Relaxed point defects in Zn3Se2S (Cc)

Each is one defect in a periodic cell, named by the atoms that it adds and removes. Nearby atoms may have rearranged, and its site needn't be the most stable one. Unless it was free, the lattice is the bulk crystal's, which may come from another functional.

Ga in place of one Zn atom (GaS8Se16Zn23, charge -1), relaxed in r2SCAN:
48
Lattice="-5.6837 5.9117 6.4326 -5.6837 -5.9117 6.4326 7.9661 5.9117 6.4333" pbc="T T T"
Zn -1.157 2.876 3.185
Zn -1.215 -0.917 3.291
S -2.281 0.996 4.089
Se 1.147 3.017 4.078
Zn -2.336 0.94 6.425
Zn 1.116 3.033 6.513
Zn 4.595 4.948 6.528
Zn -2.242 -2.817 6.582
Zn -5.645 -1.123 6.579
Zn -5.726 3.037 6.554
Zn -2.141 4.971 6.563
Se -0.017 0.999 7.226
Se 3.438 2.935 7.241
S -3.406 -0.936 7.313
Se -3.369 2.958 7.323
S 0.073 4.956 7.315
S 6.7 4.845 7.427
Zn -3.422 -0.885 9.667
Zn 0.047 1.022 9.657
Zn 3.405 2.931 9.683
Zn 0.016 5.01 9.669
Zn 3.484 6.9 9.732
Zn -0.004 8.814 9.739
Zn -6.744 0.986 9.758
Zn -3.431 2.914 9.762
Zn -3.273 6.944 9.843
S 2.257 1.032 10.244
Se -7.922 -1.008 10.509
Se -1.114 -0.962 10.503
S -4.531 0.995 10.537
Se -1.107 3 10.495
Se 2.309 4.928 10.536
Se -4.542 4.952 10.508
Se 2.305 8.9 10.493
Se -7.953 2.961 10.569
S -1.053 6.896 10.563
Ga -10.706 -0.16 12.417
Zn -4.546 0.946 12.89
Zn -4.401 4.957 12.944
Zn -1.085 6.839 12.908
Zn -0.999 3.019 12.96
Se -2.252 1.033 13.72
Se 1.276 2.733 13.659
Se -5.594 2.987 13.73
S -2.185 4.923 13.673
Se 1.206 6.863 13.748
Se -8.884 1.08 13.883
Zn -2.274 5.026 16.008

Ga in place of one Zn atom (GaS8Se16Zn23, atomic moments summing to 0.7 μB), relaxed in r2SCAN:
48
Lattice="-5.6837 5.9117 6.4326 -5.6837 -5.9117 6.4326 7.9661 5.9117 6.4333" pbc="T T T"
Zn -1.161 -0.941 3.265
Zn -1.141 2.865 3.322
S -2.252 0.956 4.076
Se 1.182 2.969 4.067
Ga -5.619 -5.059 6.383
Zn -2.291 0.903 6.422
Zn -2.231 -2.861 6.539
Zn -5.575 -1 6.514
Zn -5.685 3.024 6.521
Zn 1.143 3.016 6.51
Zn -2.142 4.906 6.538
Zn 4.622 4.909 6.501
Se 0.015 0.981 7.234
S -3.375 -0.975 7.297
Se -3.367 2.926 7.29
Se 3.463 2.911 7.253
S 0.065 4.928 7.299
S 6.791 4.867 7.356
Zn -3.399 -0.929 9.651
Zn 0.071 0.97 9.663
Zn -3.412 2.875 9.736
Zn 3.425 2.898 9.685
Zn 0.013 4.985 9.654
Zn 3.51 6.9 9.73
Zn 0.016 8.778 9.733
Zn -6.717 0.972 9.752
Zn -3.269 6.887 9.806
S 2.295 0.973 10.314
Se -7.927 -1.002 10.525
Se -1.095 -1.003 10.492
S -4.503 0.953 10.508
Se -7.929 2.95 10.533
Se -1.086 2.961 10.488
Se -4.52 4.91 10.504
Se 2.32 4.911 10.502
S -1.055 6.865 10.539
Se 2.332 8.898 10.506
Zn -4.529 0.896 12.86
Zn -1.135 3.02 12.929
Zn -4.424 4.921 12.947
Zn -1.089 6.81 12.883
Se -2.23 0.987 13.717
Se -5.598 2.926 13.721
Se 1.173 2.936 13.74
S -2.214 4.933 13.701
Se 1.206 6.891 13.739
Se -8.922 1.001 13.813
Zn -2.247 4.984 16.045

Ga in place of one Zn atom (GaS8Se16Zn23, charge +1), relaxed in HSE06:
48
Lattice="-5.6837 5.9117 6.4326 -5.6837 -5.9117 6.4326 7.9661 5.9117 6.4333" pbc="T T T"
Zn -1.115 -0.915 3.208
Zn -1.122 2.898 3.336
S -2.226 0.967 4.058
Se 1.188 2.969 4.079
Zn -5.65 -5.03 6.41
Zn -2.267 0.947 6.408
Zn -2.275 -2.914 6.487
Ga -5.607 -0.987 6.506
Zn 1.135 3.019 6.526
Zn -5.655 3.062 6.495
Zn -2.151 4.923 6.529
Zn 4.645 4.923 6.505
S -3.424 -0.967 7.266
Se 0.018 0.979 7.286
Se -3.364 2.937 7.294
Se 3.46 2.932 7.298
S 0.06 4.946 7.311
S 6.858 4.948 7.285
Zn -3.421 -0.919 9.681
Zn 0.096 0.976 9.726
Zn 3.438 2.834 9.733
Zn -3.409 2.883 9.74
Zn -0.033 4.989 9.655
Zn -3.307 6.889 9.735
Zn 3.536 6.939 9.738
Zn -0.012 8.792 9.726
Zn -6.704 0.967 9.776
Se -7.931 -0.993 10.513
Se -1.114 -0.994 10.493
S -4.5 0.966 10.52
S 2.307 0.954 10.504
Se -7.904 2.975 10.481
Se -1.09 2.966 10.507
Se -4.509 4.919 10.505
Se 2.326 4.918 10.525
S -1.097 6.876 10.512
Se 2.307 8.893 10.5
Zn -4.544 0.926 12.881
Zn -1.169 3.038 12.936
Zn -4.454 4.922 12.946
Zn -1.166 6.817 12.852
Se -9.058 0.983 13.722
Se -2.231 0.988 13.733
Se -5.658 2.94 13.72
Se 1.199 2.944 13.71
S -2.241 4.946 13.73
Se 1.186 6.887 13.719
Zn -2.265 4.99 16.082

Ga in place of one Zn atom (GaS8Se16Zn23, atomic moments summing to 0.7 μB), relaxed in HSE06:
48
Lattice="-5.6837 5.9117 6.4326 -5.6837 -5.9117 6.4326 7.9661 5.9117 6.4333" pbc="T T T"
Zn -1.126 -0.922 3.231
Zn -1.149 2.864 3.326
S -2.242 0.947 4.098
Se 1.179 2.983 4.065
Zn -5.676 -5.001 6.432
Zn -2.221 -2.894 6.531
Ga -5.511 -1.021 6.502
Zn -2.208 0.935 6.452
Zn -5.681 3.021 6.515
Zn 1.153 3.05 6.509
Zn -2.207 4.922 6.499
Zn 4.694 4.918 6.541
S 0.004 4.943 7.248
Se 0.084 1.008 7.297
Se -3.369 2.922 7.289
Se 3.467 2.935 7.275
S 6.898 4.94 7.313
S -3.19 -0.956 7.38
Zn -0.038 4.995 9.591
Zn -3.353 -0.914 9.71
Zn 0.115 0.988 9.739
Zn -3.413 2.876 9.733
Zn 3.421 2.864 9.713
Zn -3.316 6.902 9.729
Zn 3.526 6.903 9.715
Zn 0.013 8.782 9.736
Zn -6.726 0.989 9.75
Se 2.274 4.918 10.389
Se -7.934 -0.995 10.493
Se -1.054 -0.997 10.538
S -4.509 0.959 10.506
S 2.325 0.961 10.513
Se -7.923 2.981 10.519
Se -1.096 2.976 10.491
Se -4.507 4.92 10.509
S -1.104 6.872 10.494
Se 2.33 8.881 10.507
Zn -1.153 6.824 12.845
Zn -4.535 0.895 12.861
Zn -1.177 3.018 12.93
Zn -4.441 4.923 12.952
Se -9.061 1 13.717
Se -2.237 0.97 13.707
Se -5.598 2.914 13.727
Se 1.115 2.875 13.749
S -2.234 4.945 13.721
Se 1.137 6.918 13.734
Zn -2.269 4.99 16.076

Ga in place of one Zn atom (GaS8Se16Zn23, charge -1), relaxed in HSE06:
48
Lattice="-5.6837 5.9117 6.4326 -5.6837 -5.9117 6.4326 7.9661 5.9117 6.4333" pbc="T T T"
Zn -1.148 -0.922 3.234
Zn -1.208 2.881 3.367
S -2.271 0.943 4.124
Se 1.144 3.014 4.078
Ga -4.911 -2.137 6.039
Zn -2.223 -2.87 6.531
Zn -2.253 0.961 6.482
Zn 1.175 3.062 6.519
Zn -2.234 4.937 6.504
Zn -5.773 2.908 6.569
Zn 4.681 4.934 6.563
S -0.015 4.951 7.239
Se 0.063 1.041 7.307
Se 3.494 2.917 7.264
Se -3.413 2.954 7.291
S 6.882 4.912 7.319
S -3.171 -0.905 7.44
Zn -6.72 0.98 9.578
Zn -0.086 5.051 9.58
Zn -3.375 -0.873 9.731
Zn -3.433 2.891 9.733
Zn 3.402 2.932 9.71
Zn 3.5 6.947 9.714
Zn 0.094 1.015 9.752
Zn -3.336 6.933 9.767
Zn 0.011 8.802 9.751
Se 2.206 5.006 10.316
Se -7.953 -0.953 10.503
S -4.538 0.988 10.517
S 2.299 0.992 10.519
Se -7.894 2.951 10.483
Se -1.118 3.012 10.497
Se -4.528 4.941 10.527
S -1.13 6.91 10.521
Se 2.318 8.919 10.534
Se -1.065 -0.974 10.558
Zn -4.561 0.907 12.86
Zn 2.241 0.928 12.909
Zn -1.222 3.057 12.946
Zn -0.998 6.822 12.901
Zn -4.451 4.96 12.969
Se 1.296 6.677 13.619
Se -2.264 0.989 13.695
Se -5.595 2.937 13.739
S -2.252 4.993 13.733
Se -9.065 1.005 13.759
Se 1.018 2.875 13.82
Zn -2.29 5.02 16.09

Mn in place of one Zn atom (MnS8Se16Zn23, charge +3, atomic moments summing to 3.8 μB), loosely relaxed in r2SCAN:
48
Lattice="-5.6837 5.9117 6.4326 -5.6837 -5.9117 6.4326 7.9661 5.9117 6.4333" pbc="T T T"
Zn -1.133 -0.915 3.226
Zn -1.132 2.87 3.326
S -2.236 0.959 4.072
Se 1.19 2.972 4.068
Zn -2.261 0.949 6.427
Zn -2.278 -2.91 6.509
Mn -5.551 -0.99 6.507
Zn 1.128 3.017 6.525
Zn -5.68 3.092 6.518
Zn -2.16 4.931 6.514
Zn 4.644 4.928 6.54
S -3.352 -0.963 7.315
Se 0.038 0.982 7.289
Se -3.36 2.945 7.279
Se 3.469 2.932 7.3
S 0.05 4.937 7.277
S 6.854 4.948 7.303
Zn -0.065 5 9.612
Zn -3.402 -0.911 9.712
Zn 0.092 0.969 9.744
Zn -3.427 2.881 9.741
Zn -3.318 6.893 9.734
Zn -0.021 8.796 9.742
Zn -6.705 0.969 9.769
Zn 3.405 2.829 9.751
Zn 3.522 6.944 9.756
Se -7.919 -1.005 10.484
Se -1.097 -0.998 10.521
S 2.306 0.941 10.5
S -4.504 0.972 10.518
Se -7.913 2.975 10.481
Se -1.088 2.97 10.491
Se -4.509 4.915 10.499
Se 2.288 4.918 10.479
S -1.103 6.882 10.498
Se 2.315 8.908 10.498
Zn 2.295 0.856 12.843
Zn -1.161 6.819 12.84
Zn -4.556 0.919 12.875
Zn -1.166 3.021 12.938
Zn -4.438 4.928 12.957
Se -9.061 0.986 13.713
Se -2.238 0.988 13.743
Se -5.634 2.946 13.715
Se 1.204 2.894 13.691
S -2.218 4.938 13.713
Se 1.19 6.936 13.697
Zn -2.257 4.995 16.068

Mn in place of one Zn atom (MnS8Se16Zn23, charge +1, atomic moments summing to 3.8 μB), loosely relaxed in r2SCAN:
48
Lattice="-5.6837 5.9117 6.4326 -5.6837 -5.9117 6.4326 7.9661 5.9117 6.4333" pbc="T T T"
Zn -1.143 -0.916 3.244
Zn -1.149 2.865 3.329
S -2.248 0.959 4.089
Se 1.178 2.983 4.066
Zn -2.28 0.914 6.447
Zn -2.26 -2.852 6.513
Zn -5.591 -0.971 6.527
Zn -5.701 3.022 6.519
Zn 1.117 3.039 6.519
Zn -2.167 4.912 6.517
Zn 4.621 4.924 6.523
S -3.379 -0.966 7.297
Se 0.035 0.996 7.284
Se -3.373 2.933 7.292
Se 3.445 2.924 7.268
S 0.034 4.949 7.296
S 6.83 4.918 7.317
Zn -3.399 -0.911 9.652
Zn -6.722 0.983 9.732
Zn 0.087 0.98 9.73
Zn -3.416 2.876 9.743
Zn 3.428 2.902 9.711
Zn 0.004 4.996 9.653
Zn -0.001 8.783 9.732
Zn -3.32 6.898 9.768
Zn 3.502 6.898 9.75
S 2.332 0.968 10.443
Se -7.921 -0.998 10.502
Se -1.095 -0.999 10.508
S -4.512 0.961 10.506
Se -7.913 2.977 10.502
Se -1.086 2.975 10.503
Se -4.516 4.917 10.507
Se 2.308 4.912 10.51
S -1.103 6.874 10.5
Se 2.316 8.896 10.504
Mn 2.292 0.896 12.828
Zn -4.549 0.907 12.858
Zn -1.163 3.029 12.95
Zn -1.139 6.819 12.858
Zn -4.452 4.925 12.957
Se -9.014 1.004 13.732
Se -2.247 0.994 13.732
Se -5.631 2.928 13.717
Se 1.167 2.955 13.736
S -2.24 4.944 13.715
Se 1.16 6.907 13.721
Zn -2.25 4.975 16.061

Mn in place of one Zn atom (MnS8Se16Zn23, charge -1, atomic moments summing to 3.8 μB), loosely relaxed in r2SCAN:
48
Lattice="-5.6837 5.9117 6.4326 -5.6837 -5.9117 6.4326 7.9661 5.9117 6.4333" pbc="T T T"
Zn -1.146 -0.928 3.235
Zn -1.147 2.887 3.298
S -2.247 0.966 4.079
Se 1.177 2.978 4.073
Zn -2.29 0.907 6.429
Zn -5.588 -0.985 6.541
Zn -5.687 3.031 6.527
Zn 1.122 3.042 6.515
Zn 4.641 4.921 6.521
Zn -2.278 -2.898 6.56
Zn -2.173 4.946 6.554
S -3.375 -0.969 7.307
Se 0.02 0.992 7.264
Se -3.365 2.93 7.295
Se 3.442 2.931 7.268
S 6.818 4.889 7.326
S 0.049 4.954 7.303
Zn -3.403 -0.923 9.656
Zn -6.73 0.981 9.739
Zn 0.101 0.99 9.706
Zn -3.419 2.875 9.739
Zn 3.429 2.893 9.71
Zn 0.008 4.997 9.656
Zn -3.3 6.903 9.724
Zn 3.509 6.902 9.74
Zn 0.007 8.782 9.732
S 2.319 0.97 10.405
Se -7.928 -0.994 10.527
Se -1.094 -0.993 10.501
S -4.514 0.957 10.512
Se -7.92 2.972 10.533
Se -1.095 2.978 10.497
Se -4.512 4.919 10.506
Se 2.313 4.917 10.512
S -1.094 6.875 10.514
Se 2.322 8.9 10.504
Mn 2.219 0.878 12.811
Zn -4.518 0.906 12.867
Zn -1.135 3.05 12.947
Zn -4.447 4.917 12.948
Zn -1.125 6.83 12.873
Se -9.084 0.991 13.727
Se -2.226 1.001 13.728
Se -5.623 2.92 13.722
Se 1.158 2.963 13.731
S -2.242 4.952 13.711
Se 1.171 6.909 13.732
Zn -2.246 4.994 16.063

Mn in place of one Zn atom (MnS8Se16Zn23, atomic moments summing to 4.5 μB), loosely relaxed in r2SCAN:
48
Lattice="-5.6837 5.9117 6.4326 -5.6837 -5.9117 6.4326 7.9661 5.9117 6.4333" pbc="T T T"
Zn -1.147 -0.924 3.243
Zn -1.143 2.877 3.313
S -2.248 0.963 4.08
Se 1.175 2.986 4.073
Zn -2.284 0.911 6.43
Zn -2.26 -2.865 6.526
Zn -5.59 -0.975 6.527
Zn -5.695 3.019 6.519
Zn 1.123 3.037 6.516
Zn -2.164 4.922 6.529
Zn 4.627 4.921 6.517
S -3.381 -0.965 7.298
Se 0.022 0.993 7.268
Se -3.373 2.931 7.289
Se 3.444 2.926 7.271
S 0.04 4.948 7.302
S 6.816 4.891 7.328
Zn -3.402 -0.914 9.652
Zn -6.724 0.981 9.744
Zn 0.089 0.984 9.705
Zn -3.417 2.878 9.735
Zn 3.422 2.895 9.708
Zn 0.005 4.996 9.658
Zn 3.509 6.903 9.735
Zn 0.003 8.782 9.735
Zn -3.31 6.902 9.762
S 2.315 0.965 10.418
Se -7.928 -0.996 10.516
Se -1.098 -0.994 10.503
S -4.513 0.961 10.511
Se -7.922 2.971 10.516
Se -1.095 2.976 10.497
Se -4.518 4.916 10.509
Se 2.312 4.919 10.51
S -1.097 6.874 10.517
Se 2.318 8.895 10.506
Mn 2.276 0.886 12.831
Zn -4.545 0.909 12.864
Zn -1.147 3.036 12.94
Zn -1.129 6.825 12.87
Zn -4.446 4.925 12.953
Se -2.245 0.996 13.723
Se -5.628 2.931 13.723
Se 1.155 2.97 13.741
S -2.238 4.947 13.712
Se 1.168 6.905 13.734
Se -9.008 1 13.754
Zn -2.253 4.981 16.059

Mn in place of one Zn atom (MnS8Se16Zn23, charge +2, atomic moments summing to 3 μB), loosely relaxed in r2SCAN:
48
Lattice="-5.6837 5.9117 6.4326 -5.6837 -5.9117 6.4326 7.9661 5.9117 6.4333" pbc="T T T"
Zn -1.13 -0.91 3.219
Zn -1.125 2.874 3.328
S -2.241 0.964 4.068
Se 1.189 2.968 4.07
Zn -5.663 -5.054 6.409
Zn -2.257 0.95 6.422
Zn -2.272 -2.908 6.499
Mn -5.552 -0.99 6.505
Zn 1.128 3.016 6.522
Zn -5.672 3.099 6.509
Zn -2.162 4.927 6.518
Zn 4.641 4.926 6.53
S -3.359 -0.962 7.313
Se 0.036 0.982 7.294
Se -3.361 2.939 7.284
Se 3.463 2.927 7.299
S 0.048 4.938 7.288
S 6.848 4.954 7.302
Zn -0.069 4.996 9.623
Zn -3.407 -0.913 9.71
Zn 0.091 0.967 9.738
Zn 3.414 2.824 9.742
Zn -3.417 2.884 9.733
Zn -3.313 6.886 9.73
Zn 3.518 6.947 9.75
Zn -0.013 8.79 9.728
Zn -6.703 0.971 9.771
Se -7.918 -1.002 10.491
Se -1.107 -1.003 10.517
S 2.303 0.942 10.503
S -4.504 0.972 10.519
Se -7.914 2.977 10.481
Se -1.088 2.968 10.504
Se -4.51 4.914 10.503
Se 2.287 4.914 10.484
S -1.102 6.881 10.507
Se 2.309 8.907 10.501
Zn -1.158 6.814 12.846
Zn -4.559 0.922 12.876
Zn -1.164 3.03 12.94
Zn -4.443 4.923 12.945
Se -9.056 0.989 13.715
Se -2.241 0.991 13.742
Se -5.641 2.941 13.719
Se 1.208 2.902 13.692
S -2.224 4.941 13.725
Se 1.196 6.934 13.698
Zn -2.255 4.993 16.075

Mn in place of one Zn atom (MnS8Se16Zn23, atomic moments summing to 4.6 μB), relaxed in HSE06:
48
Lattice="-5.6837 5.9117 6.4326 -5.6837 -5.9117 6.4326 7.9661 5.9117 6.4333" pbc="T T T"
Zn -1.147 -0.928 3.238
Zn -1.149 2.886 3.316
S -2.247 0.962 4.076
Se 1.174 2.98 4.069
Zn -2.288 0.918 6.429
Zn -2.264 -2.871 6.529
Zn -5.592 -0.985 6.523
Zn -5.696 3.018 6.521
Zn 1.127 3.029 6.511
Zn -2.163 4.921 6.533
Zn 4.631 4.919 6.513
S -3.38 -0.963 7.296
Se 0.016 0.989 7.267
Se -3.377 2.936 7.29
Se 3.444 2.929 7.273
S 0.047 4.945 7.298
S 6.823 4.9 7.324
Zn -3.408 -0.916 9.651
Zn -6.724 0.984 9.744
Zn 0.088 0.986 9.705
Zn -3.415 2.878 9.734
Zn 3.418 2.892 9.711
Zn 0.008 4.994 9.654
Zn 3.51 6.899 9.733
Zn 0.003 8.791 9.737
Zn -3.3 6.899 9.759
S 2.311 0.964 10.427
Se -7.935 -0.987 10.521
Se -1.103 -0.99 10.501
S -4.512 0.962 10.513
Se -7.928 2.969 10.52
Se -1.095 2.975 10.497
Se -4.519 4.92 10.504
Se 2.311 4.919 10.509
S -1.087 6.874 10.519
Se 2.321 8.893 10.509
Mn 2.286 0.896 12.84
Zn -4.544 0.917 12.868
Zn -1.145 3.033 12.94
Zn -4.449 4.927 12.947
Zn -1.125 6.826 12.871
Se -2.241 0.992 13.72
Se -5.631 2.937 13.726
Se 1.156 2.962 13.743
S -2.238 4.946 13.711
Se 1.172 6.897 13.733
Se -9.014 0.995 13.754
Zn -2.259 4.984 16.06

Mn in place of one Zn atom (MnS8Se16Zn23, charge -1, atomic moments summing to 4 μB), relaxed in HSE06:
48
Lattice="-5.6837 5.9117 6.4326 -5.6837 -5.9117 6.4326 7.9661 5.9117 6.4333" pbc="T T T"
Zn -1.142 -0.927 3.244
Zn -1.147 2.883 3.32
S -2.246 0.961 4.08
Se 1.177 2.976 4.069
Zn -2.284 0.914 6.431
Zn -2.272 -2.881 6.539
Zn -5.585 -0.975 6.524
Zn -5.688 3.012 6.52
Zn 1.123 3.037 6.511
Zn -2.166 4.926 6.535
Zn 4.639 4.92 6.508
S -3.376 -0.964 7.3
Se 0.022 0.99 7.27
Se -3.37 2.934 7.294
Se 3.443 2.934 7.269
S 6.825 4.888 7.33
S 0.043 4.951 7.299
Zn -3.407 -0.918 9.653
Zn -6.725 0.986 9.743
Zn 0.094 0.987 9.711
Zn -3.416 2.875 9.739
Zn 3.427 2.893 9.71
Zn 0.013 4.996 9.652
Zn -3.299 6.898 9.743
Zn 3.511 6.9 9.738
Zn 0.004 8.789 9.737
S 2.319 0.965 10.431
Se -7.929 -0.99 10.523
Se -1.1 -0.991 10.497
S -4.512 0.96 10.514
Se -7.923 2.971 10.527
Se -1.092 2.977 10.495
Se -4.515 4.92 10.504
Se 2.314 4.918 10.51
S -1.09 6.874 10.514
Se 2.323 8.897 10.506
Mn 2.226 0.892 12.83
Zn -4.531 0.915 12.869
Zn -1.145 3.041 12.937
Zn -4.452 4.92 12.945
Zn -1.129 6.829 12.869
Se -9.057 0.99 13.735
Se -2.229 0.994 13.723
Se -5.634 2.93 13.725
Se 1.155 2.97 13.745
S -2.242 4.948 13.709
Se 1.166 6.9 13.733
Zn -2.249 4.988 16.059

Si in place of one Zn atom (S8Se16SiZn23, charge +2), loosely relaxed in r2SCAN:
48
Lattice="-5.6837 5.9117 6.4326 -5.6837 -5.9117 6.4326 7.9661 5.9117 6.4333" pbc="T T T"
Zn -1.084 -0.953 3.174
Si -1.122 2.906 3.278
S -2.144 1.121 4.011
Se 1.059 2.97 4.016
Zn -5.641 -5.084 6.439
Zn -2.25 -2.858 6.487
Zn -5.558 -0.897 6.523
Zn -2.24 0.968 6.517
Zn -5.706 3.038 6.521
Zn 4.619 4.914 6.501
Zn 1.1 3.028 6.587
Zn -2.144 4.883 6.59
S -3.362 -0.947 7.254
Se 0.045 0.981 7.307
Se -3.389 2.938 7.311
Se 3.427 2.927 7.259
S 6.829 4.943 7.283
S 0.045 4.952 7.311
Zn -3.397 -0.842 9.59
Zn -6.67 1.045 9.695
Zn 3.396 2.873 9.702
Zn 0.016 5.012 9.677
Zn -3.307 6.815 9.662
Zn 3.449 6.933 9.713
Zn -0.027 8.781 9.714
Zn 0.096 0.966 9.761
Zn -3.37 2.871 9.768
Se -7.869 -1.096 10.468
Se -1.14 -1.013 10.495
S -4.51 0.964 10.518
S 2.319 0.966 10.535
Se -7.931 2.99 10.479
Se -1.048 2.982 10.544
Se -4.511 4.905 10.512
Se 2.335 4.918 10.529
S -1.135 6.88 10.496
Se 2.292 8.895 10.517
Zn -1.161 6.833 12.841
Zn -4.552 0.919 12.874
Zn -1.223 3.039 12.969
Zn -4.447 4.911 12.962
Se -9.035 0.993 13.668
Se -2.243 0.982 13.729
Se -5.642 2.93 13.713
S -2.242 4.964 13.739
Se 1.142 6.919 13.715
Se 1.189 2.931 13.837
Zn -2.352 4.977 16.061

Si in place of one Zn atom (S8Se16SiZn23), relaxed in r2SCAN:
48
Lattice="-5.6837 5.9117 6.4326 -5.6837 -5.9117 6.4326 7.9661 5.9117 6.4333" pbc="T T T"
Si -0.459 1.719 2.829
Zn -1.115 -0.932 3.211
S -2.285 1.012 4.099
Se 1.19 3.011 4.084
Zn -2.19 4.948 6.406
Zn -2.282 -2.869 6.509
Zn -5.588 -0.918 6.532
Zn -2.3 0.973 6.474
Zn -5.701 3.03 6.512
Zn 4.615 4.922 6.511
Zn 1.094 3.05 6.565
S -3.382 -0.945 7.283
Se 0.009 1.005 7.302
Se 3.428 2.936 7.284
Se -3.386 2.977 7.305
S 6.822 4.937 7.259
S 0.004 4.962 7.305
Zn -3.418 -0.848 9.626
Zn -3.409 2.868 9.747
Zn 3.42 2.895 9.736
Zn 0.004 5.003 9.655
Zn 3.456 6.946 9.733
Zn 0 8.816 9.738
Zn -6.795 0.915 9.795
Zn 0.108 0.989 9.75
Zn -3.26 6.877 9.752
Se -7.848 -1.128 10.453
Se -1.13 -0.978 10.502
S -4.544 0.981 10.519
S 2.325 0.966 10.484
Se -7.918 2.986 10.501
Se -1.085 2.986 10.524
Se 2.31 4.93 10.517
S -1.07 6.888 10.526
Se 2.307 8.936 10.504
Se -4.483 4.898 10.558
Zn 2.276 0.903 12.815
Zn -4.575 0.919 12.87
Zn -1.131 6.828 12.878
Zn -1.203 3.052 12.965
Zn -4.446 4.931 12.997
Se -9.062 1.004 13.717
Se -2.267 0.997 13.724
Se -5.655 2.944 13.732
Se 1.161 2.964 13.699
S -2.243 4.966 13.752
Se 1.155 6.932 13.757
Zn -2.146 5.015 16.132

Si in place of one Zn atom (S8Se16SiZn23, charge -2), relaxed in r2SCAN:
48
Lattice="-5.6837 5.9117 6.4326 -5.6837 -5.9117 6.4326 7.9661 5.9117 6.4333" pbc="T T T"
Zn -1.169 2.806 3.268
Zn -1.13 -0.969 3.46
S -2.297 0.952 4.125
Se 1.109 2.922 4.08
Zn -5.633 -1.118 6.472
Zn -2.266 0.919 6.482
Zn -2.28 -2.957 6.628
Zn 1.175 2.939 6.563
Zn -5.742 3.035 6.618
Zn -2.198 4.976 6.57
Se 3.533 3.148 7.048
S -3.437 -0.995 7.239
Se -3.399 2.94 7.308
S 0.035 4.91 7.273
Se -0.031 1.013 7.392
S 6.671 4.674 7.641
Zn 3.55 3.046 9.433
Zn -3.563 -0.985 9.575
Zn 0 4.989 9.615
Zn -6.759 0.953 9.736
Zn -3.459 2.88 9.747
Zn -0.014 8.762 9.717
Zn -3.236 6.906 9.758
Zn 3.468 6.949 9.763
S 2.421 1.166 10.027
Zn 0.148 0.936 10.243
Se -1.273 -1.091 10.295
Se -7.935 -1.048 10.519
S -4.543 0.942 10.504
Se -1.138 3.01 10.506
Se 2.307 4.923 10.458
Se -7.934 2.91 10.607
Se -4.482 4.932 10.595
S -1.043 6.852 10.552
Se 2.29 8.973 10.56
Zn -0.577 -0.228 12.52
Si 1.791 0.493 12.482
Zn -4.556 0.882 12.862
Zn -1.167 6.935 12.925
Zn -1.157 3.105 12.955
Zn -4.472 5.01 13.04
Se -2.274 1.062 13.736
Se 1.171 2.766 13.67
Se -5.601 2.928 13.707
S -2.229 4.997 13.721
Se 1.176 6.811 13.72
Se -9.044 0.985 13.826
Zn -2.255 5.072 16.071

Si in place of one Zn atom (S8Se16SiZn23, charge -1, atomic moments summing to 0.5 μB), relaxed in r2SCAN:
48
Lattice="-5.6837 5.9117 6.4326 -5.6837 -5.9117 6.4326 7.9661 5.9117 6.4333" pbc="T T T"
Zn -1.183 2.91 3.214
Zn -1.255 -0.908 3.387
S -2.29 1.024 4.128
Se 1.138 2.984 4.079
Zn -5.457 3.491 6.345
Zn -2.316 0.899 6.462
Zn 1.115 3.009 6.516
Zn -2.103 4.924 6.533
Zn 4.5 4.942 6.538
Zn -2.329 -2.852 6.582
Zn -5.706 -0.974 6.6
S -3.437 -0.951 7.329
Se 0.004 0.97 7.258
Se -3.289 2.938 7.335
Se 3.42 2.899 7.272
S 0.095 4.952 7.303
S 6.565 4.888 7.536
Zn -3.432 -0.909 9.679
Zn -6.744 1.016 9.658
Zn 0.055 0.989 9.696
Zn 3.379 2.901 9.718
Zn 0.01 5.001 9.655
Zn 3.496 6.866 9.713
Zn -0.023 8.785 9.719
Zn -3.417 2.884 9.765
Zn -3.313 6.9 9.834
S 2.285 0.948 10.293
Se 2.309 8.879 10.393
Se -7.93 -0.963 10.502
Se -1.122 -0.993 10.518
S -4.544 0.98 10.516
Se -1.092 2.984 10.502
Se -4.56 4.911 10.522
Se 2.295 4.919 10.535
S -1.086 6.879 10.538
Se -7.98 2.939 10.584
Si -11.08 0.097 12.668
Zn -4.568 0.954 12.865
Zn -1.004 6.858 12.902
Zn -1.018 3.042 12.963
Zn -4.396 4.935 12.961
Se -2.28 1.055 13.705
Se 1.253 2.84 13.686
Se -5.66 2.97 13.712
S -2.168 4.957 13.652
Se 1.287 7.077 13.671
Se -8.942 0.974 13.839
Zn -2.255 4.982 15.986

Si in place of one Zn atom (S8Se16SiZn23, charge +1, atomic moments summing to 0.7 μB), relaxed in r2SCAN:
48
Lattice="-5.6837 5.9117 6.4326 -5.6837 -5.9117 6.4326 7.9661 5.9117 6.4333" pbc="T T T"
Zn -1.14 -0.918 3.308
Zn -1.136 2.839 3.33
S -2.264 0.958 4.089
Se 1.17 2.989 4.069
Si -5.633 -5.101 6.401
Zn -2.281 0.912 6.444
Zn -2.248 -2.832 6.509
Zn -5.56 -0.988 6.501
Zn -5.682 3.011 6.511
Zn 1.122 3.037 6.517
Zn -2.172 4.888 6.503
Zn 4.572 4.936 6.511
S -3.382 -0.968 7.305
Se 0.029 0.99 7.27
Se -3.381 2.93 7.299
Se 3.452 2.917 7.272
S 0.019 4.941 7.294
S 6.821 4.964 7.332
Zn -0.009 4.999 9.644
Zn -3.408 -0.907 9.66
Zn -6.721 0.972 9.741
Zn 0.026 0.988 9.697
Zn -3.428 2.866 9.745
Zn 3.429 2.923 9.698
Zn -0.01 8.776 9.731
Zn -3.307 6.904 9.818
Zn 3.492 6.903 9.756
S 2.271 0.996 10.444
Se -7.931 -1.014 10.488
Se -1.106 -1.004 10.51
S -4.524 0.957 10.518
Se -7.924 2.961 10.506
Se -1.105 2.986 10.496
Se -4.513 4.911 10.519
Se 2.296 4.912 10.505
S -1.094 6.87 10.525
Se 2.303 8.902 10.512
Zn -4.569 0.907 12.866
Zn -1.165 2.999 12.92
Zn -1.126 6.81 12.872
Zn -4.436 4.916 12.969
Se -2.267 0.998 13.744
Se 1.24 2.807 13.677
Se -5.638 2.929 13.725
S -2.215 4.924 13.732
Se 1.177 6.885 13.729
Se -9.025 1.012 13.775
Zn -2.265 4.978 16.076
